Relaxed crystal structures

LiFeIO6 (P312), relaxed in r2SCAN:
{"group": "P312", "cell": {"a": 4.939, "c": 4.694}, "sites": [["Li", "1a", 0, 0, 0], ["Fe", "1d", "1/3", "2/3", 0.5], ["I", "1f", "2/3", "1/3", 0.5], ["O", "6l", 0.3654, -0.0029, 0.7216]]}

LiOsWO6 (R3), relaxed in HSE06:
{"group": "R3", "cell": {"a": 5.101, "c": 13.285}, "sites": [["Os", "3a", 0, 0, 0.997], ["W", "3a", 0, 0, 0.4975], ["Li", "3a", 0, 0, 0.7751], ["O", "9b", 0.0559, 0.3344, 0.0782], ["O", "9b", 0.6645, 0.9203, 0.5747]]}

LiOsMoO6 (R3), relaxed in r2SCAN:
{"group": "R3", "cell": {"a": 5.106, "c": 13.263}, "sites": [["Os", "3a", 0, 0, 0.997], ["Mo", "3a", 0, 0, 0.4976], ["Li", "3a", 0, 0, 0.7752], ["O", "9b", 0.0548, 0.3323, 0.0787], ["O", "9b", 0.6636, 0.9199, 0.5766]]}

LiRuMoO6 (R3), relaxed in r2SCAN:
{"group": "R3", "cell": {"a": 5.059, "c": 13.349}, "sites": [["Ru", "3a", 0, 0, 0.997], ["Mo", "3a", 0, 0, 0.4991], ["Li", "3a", 0, 0, 0.776], ["O", "9b", 0.0431, 0.332, 0.0707], ["O", "9b", 0.6641, 0.9359, 0.5673]]}

LiIrNbO6 (P42nm), relaxed in r2SCAN:
{"group": "P4_2nm", "cell": {"a": 4.726, "c": 8.923}, "sites": [["Li", "2a", 0, 0, 0], ["Ir", "2a", 0, 0, 0.3276], ["Nb", "2a", 0, 0, 0.6724], ["O", "4c", 0.3149, 0.3149, 0.9905], ["O", "4c", 0.2887, 0.2887, 0.3183], ["O", "4c", 0.2981, 0.2981, 0.6779]]}

LiOsMoO6 (P42nm), relaxed in r2SCAN+U:
{"group": "P4_2nm", "cell": {"a": 4.691, "c": 8.862}, "sites": [["Li", "2a", 0, 0, 0], ["Os", "2a", 0, 0, 0.3261], ["Mo", "2a", 0, 0, 0.6707], ["O", "4c", 0.318, 0.318, 0.9974], ["O", "4c", 0.2906, 0.2906, 0.3136], ["O", "4c", 0.2908, 0.2908, 0.6787]]}

LiOsMoO6 (P1), relaxed in r2SCAN:
{"group": "P1", "cell": {"a": 3.782, "b": 5.184, "c": 6.476, "alpha": 67.67, "beta": 89.52, "gamma": 69.38}, "sites": [["Li", "1a", 0, 0, 0], ["Os", "1a", 0.6773, 0.3749, 0.3496], ["Mo", "1a", 0.036, 0.6787, 0.6156], ["O", "1a", 0.1441, 0.3761, 0.8675], ["O", "1a", 0.1603, 0.405, 0.421], ["O", "1a", 0.5161, 0.6913, 0.0858], ["O", "1a", 0.5358, 0.6546, 0.5405], ["O", "1a", 0.8426, 0.043, 0.2773], ["O", "1a", 0.8687, 0.9976, 0.6848]]}
